Relaxed structures from a DFT study of NbBr2 adsorbed on Si-terminated NbSi2(10-12)

They can include metastable forms and reference structures, such as a clean host or a free molecule. Learned potentials proposed many of the starting structures, and made any amorphous part.

A slab (Br2Nb28Si60), relaxed in rev-vdW-DF2 with the first 45 atoms held:
90
Lattice="14.3393 0 0 -4.658 10.7008 0 0 0 25" pbc="T T F"
Si 10.837 1.617 6
Si 6.56 2.243 6.037
Si -0.275 5.184 6
Si 9.787 5.81 6.037
Si 2.952 8.751 6
Si -1.325 9.377 6.037
Si 13.782 0.504 6.487
Si 2.67 4.071 6.487
Si 5.897 7.638 6.487
Nb 8.364 0.541 6.881
Si 4.105 1.081 6.863
Nb 11.592 4.108 6.881
Si 7.332 4.648 6.863
Nb 0.479 7.674 6.881
Si 10.559 8.215 6.863
Nb 0.284 2.986 7.313
Nb 3.511 6.553 7.313
Nb 6.738 10.12 7.313
Nb 1.702 0.082 7.744
Nb 4.929 3.648 7.744
Nb 8.156 7.215 7.744
Si 9.119 3.031 7.763
Si -1.993 6.598 7.763
Si 1.234 10.165 7.763
Si 12.238 1.901 8.138
Si 1.126 5.468 8.138
Si 4.353 9.035 8.138
Si 6.803 2.023 8.588
Si 2.526 2.649 8.626
Si 10.03 5.59 8.588
Si 5.753 6.216 8.626
Si -1.082 9.157 8.588
Si 8.981 9.783 8.626
Si 9.748 0.911 9.076
Si -1.364 4.478 9.076
Si 1.863 8.045 9.076
Nb 4.331 0.947 9.47
Si 0.071 1.487 9.451
Nb 7.558 4.514 9.47
Si 3.298 5.054 9.451
Nb 10.785 8.081 9.47
Si 6.525 8.621 9.451
Nb 10.589 3.393 9.901
Nb -0.523 6.96 9.901
Nb 2.704 10.526 9.901
Nb 12.009 0.479 10.312
Si 5.076 3.424 10.316
Nb 0.889 4.063 10.32
Si 8.323 6.993 10.312
Nb 4.124 7.645 10.329
Si -2.8 10.552 10.316
Si 8.205 2.297 10.727
Si 11.458 5.87 10.728
Si 0.336 9.437 10.718
Si 12.838 3.052 11.158
Si 1.728 6.639 11.183
Si 9.2 9.553 11.223
Si 4.943 10.186 11.161
Si 2.725 2.433 11.254
Si 5.948 6.004 11.263
Si 5.723 1.33 11.707
Si 8.962 4.899 11.668
Si -2.187 8.452 11.718
Nb 0.299 1.374 12.036
Si 10.394 1.873 12.007
Nb 6.796 8.521 12.022
Nb 3.534 4.948 12.053
Si -0.661 5.479 12.216
Si 2.59 9.023 12.262
Nb 3.359 0.204 12.398
Nb 6.583 3.781 12.41
Nb 9.81 7.334 12.41
Si 1.14 3.84 12.95
Nb 11.186 4.414 12.881
Nb 0.063 8.014 12.873
Si 12.243 0.353 12.982
Nb 7.998 0.933 12.984
Si 4.392 7.434 12.965
Si 4.203 2.631 13.214
Si 7.458 6.2 13.198
Si -3.713 9.779 13.202
Si 12.996 2.75 13.581
Si 8.814 3.429 13.649
Si 1.741 6.236 13.596
Si -2.208 6.852 13.619
Si 5.283 9.925 13.554
Si 0.991 10.404 13.554
Nb 10.518 1.706 14.584
Br 8.184 1.022 15.737
Br 11.715 1.507 16.774

A slab (Br2Nb28Si60), relaxed in rev-vdW-DF2 with the first 45 atoms held:
90
Lattice="14.3393 0 0 -4.658 10.7008 0 0 0 25" pbc="T T F"
Si 10.837 1.617 6
Si 6.56 2.243 6.037
Si -0.275 5.184 6
Si 9.787 5.81 6.037
Si 2.952 8.751 6
Si -1.325 9.377 6.037
Si 13.782 0.504 6.487
Si 2.67 4.071 6.487
Si 5.897 7.638 6.487
Nb 8.364 0.541 6.881
Si 4.105 1.081 6.863
Nb 11.592 4.108 6.881
Si 7.332 4.648 6.863
Nb 0.479 7.674 6.881
Si 10.559 8.215 6.863
Nb 0.284 2.986 7.313
Nb 3.511 6.553 7.313
Nb 6.738 10.12 7.313
Nb 1.702 0.082 7.744
Nb 4.929 3.648 7.744
Nb 8.156 7.215 7.744
Si 9.119 3.031 7.763
Si -1.993 6.598 7.763
Si 1.234 10.165 7.763
Si 12.238 1.901 8.138
Si 1.126 5.468 8.138
Si 4.353 9.035 8.138
Si 6.803 2.023 8.588
Si 2.526 2.649 8.626
Si 10.03 5.59 8.588
Si 5.753 6.216 8.626
Si -1.082 9.157 8.588
Si 8.981 9.783 8.626
Si 9.748 0.911 9.076
Si -1.364 4.478 9.076
Si 1.863 8.045 9.076
Nb 4.331 0.947 9.47
Si 0.071 1.487 9.451
Nb 7.558 4.514 9.47
Si 3.298 5.054 9.451
Nb 10.785 8.081 9.47
Si 6.525 8.621 9.451
Nb 10.589 3.393 9.901
Nb -0.523 6.96 9.901
Nb 2.704 10.526 9.901
Nb 12.017 0.487 10.343
Si 5.083 3.433 10.322
Nb 0.893 4.069 10.299
Si 8.299 6.991 10.293
Nb 4.105 7.637 10.303
Si -2.794 10.583 10.333
Si 8.228 2.3 10.698
Si 11.475 5.839 10.705
Si 0.344 9.414 10.745
Si 1.702 6.594 11.119
Si 9.262 9.585 11.134
Si 2.714 2.474 11.226
Si 12.871 3.019 11.169
Si 4.955 10.167 11.152
Si 5.938 6.015 11.262
Si 5.759 1.315 11.639
Si -2.138 8.482 11.587
Si 8.934 4.874 11.694
Nb 3.521 4.978 12.045
Nb 0.347 1.336 12.125
Nb 6.822 8.517 12.076
Si 10.387 1.911 12.164
Si -0.667 5.509 12.237
Si 2.554 9.061 12.254
Nb 3.389 0.259 12.391
Nb 6.603 3.779 12.385
Nb 9.793 7.29 12.351
Nb 11.186 4.39 12.827
Nb 7.964 0.899 12.856
Si 1.106 3.961 12.924
Si 4.459 7.505 12.933
Si 12.192 0.388 13.041
Nb 0.027 8.088 13.002
Si 4.311 2.71 13.088
Si 7.439 6.159 13.213
Si 2.062 6.607 13.515
Si 12.999 2.783 13.604
Si 8.933 3.298 13.633
Si 9.154 9.441 13.575
Si 5.186 10.048 13.587
Si 1.046 10.552 13.621
Si -2.381 6.623 13.701
Nb -2.63 9.097 13.999
Br 1.817 1.015 14.538
Br -0.629 8.667 15.682

A slab (Br2Nb28Si60), relaxed in rev-vdW-DF2 with the first 45 atoms held:
90
Lattice="14.3393 0 0 -4.658 10.7008 0 0 0 25" pbc="T T F"
Si 10.837 1.617 6
Si 6.56 2.243 6.037
Si -0.275 5.184 6
Si 9.787 5.81 6.037
Si 2.952 8.751 6
Si -1.325 9.377 6.037
Si 13.782 0.504 6.487
Si 2.67 4.071 6.487
Si 5.897 7.638 6.487
Nb 8.364 0.541 6.881
Si 4.105 1.081 6.863
Nb 11.592 4.108 6.881
Si 7.332 4.648 6.863
Nb 0.479 7.674 6.881
Si 10.559 8.215 6.863
Nb 0.284 2.986 7.313
Nb 3.511 6.553 7.313
Nb 6.738 10.12 7.313
Nb 1.702 0.082 7.744
Nb 4.929 3.648 7.744
Nb 8.156 7.215 7.744
Si 9.119 3.031 7.763
Si -1.993 6.598 7.763
Si 1.234 10.165 7.763
Si 12.238 1.901 8.138
Si 1.126 5.468 8.138
Si 4.353 9.035 8.138
Si 6.803 2.023 8.588
Si 2.526 2.649 8.626
Si 10.03 5.59 8.588
Si 5.753 6.216 8.626
Si -1.082 9.157 8.588
Si 8.981 9.783 8.626
Si 9.748 0.911 9.076
Si -1.364 4.478 9.076
Si 1.863 8.045 9.076
Nb 4.331 0.947 9.47
Si 0.071 1.487 9.451
Nb 7.558 4.514 9.47
Si 3.298 5.054 9.451
Nb 10.785 8.081 9.47
Si 6.525 8.621 9.451
Nb 10.589 3.393 9.901
Nb -0.523 6.96 9.901
Nb 2.704 10.526 9.901
Nb 12.006 0.503 10.326
Si 5.092 3.424 10.313
Nb 0.895 4.043 10.309
Si 8.302 6.987 10.316
Nb 4.113 7.628 10.325
Si -2.795 10.56 10.32
Si 8.222 2.302 10.711
Si 11.44 5.856 10.716
Si 0.341 9.437 10.747
Si 2.735 2.419 11.228
Si 12.841 3.064 11.17
Si 1.725 6.638 11.155
Si 4.947 10.197 11.176
Si 5.956 6 11.261
Si 9.177 9.57 11.252
Si 5.714 1.337 11.687
Si 8.94 4.889 11.707
Si -2.145 8.462 11.701
Nb 0.322 1.395 12.043
Nb 3.538 4.934 12.013
Si -0.692 5.444 12.025
Nb 6.761 8.515 12.052
Si 10.463 1.906 12.227
Si 2.552 9.063 12.237
Nb 3.358 0.215 12.409
Nb 6.592 3.774 12.402
Nb 9.807 7.344 12.402
Nb 7.96 0.904 12.88
Nb 11.226 4.455 12.896
Si 12.269 0.256 12.959
Si 1.116 3.878 12.981
Si 4.341 7.447 12.951
Nb 0.088 8.005 12.961
Si 4.179 2.652 13.191
Si 7.446 6.203 13.214
Si -3.682 9.784 13.203
Si 1.897 6.18 13.541
Si 12.882 2.643 13.575
Si 8.912 3.303 13.608
Si -2.364 6.827 13.644
Si 5.016 9.855 13.591
Si 1.019 10.508 13.606
Nb -0.414 5.466 14.614
Br 0.072 7.877 15.728
Br -0.044 4.261 16.753

A slab (Br2Nb28Si60), relaxed in rev-vdW-DF2 with the first 45 atoms held:
90
Lattice="14.3393 0 0 -4.658 10.7008 0 0 0 25" pbc="T T F"
Si 10.837 1.617 6
Si 6.56 2.243 6.037
Si -0.275 5.184 6
Si 9.787 5.81 6.037
Si 2.952 8.751 6
Si -1.325 9.377 6.037
Si 13.782 0.504 6.487
Si 2.67 4.071 6.487
Si 5.897 7.638 6.487
Nb 8.364 0.541 6.881
Si 4.105 1.081 6.863
Nb 11.592 4.108 6.881
Si 7.332 4.648 6.863
Nb 0.479 7.674 6.881
Si 10.559 8.215 6.863
Nb 0.284 2.986 7.313
Nb 3.511 6.553 7.313
Nb 6.738 10.12 7.313
Nb 1.702 0.082 7.744
Nb 4.929 3.648 7.744
Nb 8.156 7.215 7.744
Si 9.119 3.031 7.763
Si -1.993 6.598 7.763
Si 1.234 10.165 7.763
Si 12.238 1.901 8.138
Si 1.126 5.468 8.138
Si 4.353 9.035 8.138
Si 6.803 2.023 8.588
Si 2.526 2.649 8.626
Si 10.03 5.59 8.588
Si 5.753 6.216 8.626
Si -1.082 9.157 8.588
Si 8.981 9.783 8.626
Si 9.748 0.911 9.076
Si -1.364 4.478 9.076
Si 1.863 8.045 9.076
Nb 4.331 0.947 9.47
Si 0.071 1.487 9.451
Nb 7.558 4.514 9.47
Si 3.298 5.054 9.451
Nb 10.785 8.081 9.47
Si 6.525 8.621 9.451
Nb 10.589 3.393 9.901
Nb -0.523 6.96 9.901
Nb 2.704 10.526 9.901
Nb 11.998 0.494 10.325
Si 5.09 3.426 10.32
Nb 0.894 4.07 10.326
Si 8.319 6.992 10.313
Nb 4.122 7.61 10.309
Si -2.81 10.554 10.316
Si 8.226 2.304 10.746
Si 11.449 5.869 10.711
Si 0.328 9.423 10.716
Si 12.832 3.062 11.176
Si 5.962 5.986 11.228
Si 1.729 6.631 11.17
Si 4.952 10.206 11.156
Si 2.722 2.436 11.252
Si 9.183 9.567 11.261
Si 5.74 1.329 11.7
Si 8.942 4.904 11.687
Si -2.172 8.456 11.707
Nb 3.549 4.962 12.043
Nb 6.766 8.501 12.014
Si 2.535 9.011 12.026
Nb 0.307 1.381 12.052
Si 10.436 1.93 12.236
Si -0.65 5.473 12.227
Nb 3.352 0.21 12.402
Nb 6.585 3.783 12.409
Nb 9.819 7.341 12.402
Nb 11.187 4.471 12.88
Nb 0.114 8.022 12.895
Si 12.227 0.316 12.95
Nb 7.972 0.872 12.96
Si 1.156 3.824 12.958
Si 4.344 7.445 12.981
Si 4.205 2.649 13.203
Si 7.406 6.22 13.191
Si -3.666 9.77 13.214
Si 5.123 9.747 13.542
Si 12.906 2.726 13.591
Si 8.904 3.373 13.606
Si 1.77 6.212 13.576
Si -2.199 6.87 13.609
Si 0.864 10.394 13.642
Nb 2.812 9.034 14.616
Br 7.95 0.745 15.728
Br 3.184 7.828 16.754

A slab (Br2Nb28Si60), relaxed in rev-vdW-DF2 with the first 45 atoms held:
90
Lattice="14.3393 0 0 -4.658 10.7008 0 0 0 25" pbc="T T F"
Si 10.837 1.617 6
Si 6.56 2.243 6.037
Si -0.275 5.184 6
Si 9.787 5.81 6.037
Si 2.952 8.751 6
Si -1.325 9.377 6.037
Si 13.782 0.504 6.487
Si 2.67 4.071 6.487
Si 5.897 7.638 6.487
Nb 8.364 0.541 6.881
Si 4.105 1.081 6.863
Nb 11.592 4.108 6.881
Si 7.332 4.648 6.863
Nb 0.479 7.674 6.881
Si 10.559 8.215 6.863
Nb 0.284 2.986 7.313
Nb 3.511 6.553 7.313
Nb 6.738 10.12 7.313
Nb 1.702 0.082 7.744
Nb 4.929 3.648 7.744
Nb 8.156 7.215 7.744
Si 9.119 3.031 7.763
Si -1.993 6.598 7.763
Si 1.234 10.165 7.763
Si 12.238 1.901 8.138
Si 1.126 5.468 8.138
Si 4.353 9.035 8.138
Si 6.803 2.023 8.588
Si 2.526 2.649 8.626
Si 10.03 5.59 8.588
Si 5.753 6.216 8.626
Si -1.082 9.157 8.588
Si 8.981 9.783 8.626
Si 9.748 0.911 9.076
Si -1.364 4.478 9.076
Si 1.863 8.045 9.076
Nb 4.331 0.947 9.47
Si 0.071 1.487 9.451
Nb 7.558 4.514 9.47
Si 3.298 5.054 9.451
Nb 10.785 8.081 9.47
Si 6.525 8.621 9.451
Nb 10.589 3.393 9.901
Nb -0.523 6.96 9.901
Nb 2.704 10.526 9.901
Nb 12.013 0.484 10.339
Si 5.082 3.425 10.325
Nb 0.894 4.06 10.297
Si 8.299 6.987 10.299
Nb 4.106 7.629 10.297
Si -2.79 10.583 10.347
Si 8.224 2.295 10.704
Si 11.465 5.84 10.698
Si 0.346 9.418 10.716
Si 9.262 9.577 11.129
Si 2.732 2.465 11.219
Si 12.859 3.015 11.168
Si 1.708 6.623 11.159
Si 4.954 10.161 11.157
Si 5.937 6.01 11.271
Si -2.162 8.486 11.603
Si 5.743 1.295 11.671
Si 8.935 4.867 11.695
Nb 0.335 1.348 12.109
Nb 3.518 4.974 12.051
Nb 6.828 8.51 12.076
Si 10.39 1.912 12.169
Si -0.675 5.508 12.197
Si 2.559 9.025 12.222
Nb 3.391 0.241 12.423
Nb 6.604 3.768 12.392
Nb 9.804 7.282 12.368
Nb 11.19 4.406 12.828
Nb 7.964 0.878 12.862
Si 1.074 3.956 12.916
Si 4.43 7.465 12.929
Nb 0.03 8.056 12.902
Si 12.188 0.382 13.029
Si 4.303 2.706 13.103
Si 7.441 6.151 13.216
Si 12.982 2.779 13.605
Si 8.932 3.288 13.63
Si 1.87 6.402 13.578
Si 9.183 9.456 13.556
Si 5.151 9.973 13.588
Si 1.063 10.461 13.627
Si -2.303 6.657 13.699
Nb -2.666 9.109 14.124
Br 1.773 1.065 14.463
Br -1.903 8.955 16.496
